Relaxed point defects in MgAl2Te4 (I-4)

Each is one defect in a periodic cell, named by the atoms that it adds and removes. Nearby atoms may have rearranged, and its site needn't be the most stable one. Unless it was free, the lattice is the bulk crystal's, which may come from another functional.

Te in place of one Al atom (Al15Mg8Te33, charge +2, atomic moments summing to 0.6 μB), relaxed in r2SCAN+rVV10:
56
Lattice="-12.3882 0 0 0 -12.3882 0 -6.1941 -6.1941 11.7558" pbc="T T T"
Al -9.327 -9.266 0.015
Mg -12.4 -6.201 0.034
Mg -6.201 -6.18 0.042
Al -3.065 -3.112 0.01
Te -10.723 -10.83 1.585
Te -4.517 -10.823 1.589
Te -7.876 -7.771 1.601
Te -1.717 -7.748 1.612
Te -10.673 -4.679 1.601
Te -4.505 -4.613 1.603
Te -7.879 -1.573 1.586
Te -1.655 -1.556 1.579
Al -12.378 -3.136 2.846
Al -12.381 -9.261 2.87
Al -6.213 -9.296 2.949
Al -6.173 -3.091 2.946
Te -10.651 -13.842 4.017
Te -14.086 -10.946 4.081
Te -4.668 -7.61 4.246
Te -7.711 -4.777 4.249
Te -4.666 -13.796 4.294
Te -7.734 -10.969 4.296
Te -10.885 -7.653 4.292
Te -13.891 -4.716 4.284
Al -6.191 -6.196 5.849
Te -12.373 -12.413 5.9
Al -6.2 -12.385 5.888
Mg -9.247 -9.252 5.886
Mg -3.132 -9.245 5.89
Al -12.393 -6.185 5.862
Mg -9.251 -3.134 5.869
Mg -3.142 -3.125 5.878
Te -7.687 -13.864 7.47
Te -4.711 -10.907 7.465
Te -13.815 -7.706 7.468
Te -7.578 -7.716 7.474
Te -10.962 -4.66 7.454
Te -4.808 -4.666 7.465
Te -13.853 -14.183 7.77
Te -10.948 -10.587 7.757
Al -15.523 -6.195 8.782
Al -9.263 -6.18 8.769
Al -15.536 -12.432 8.914
Al -9.25 -12.333 8.916
Te -14 -16.867 10.122
Te -7.777 -16.895 10.141
Te -17.019 -7.869 10.147
Te -10.779 -7.909 10.107
Te -17.096 -14.102 10.178
Te -10.813 -14.012 10.186
Te -13.979 -10.741 10.172
Te -7.682 -10.665 10.18
Al -9.289 -15.476 11.742
Al -15.51 -9.305 11.741
Mg -12.388 -6.199 11.703
Mg -6.198 -6.183 11.711
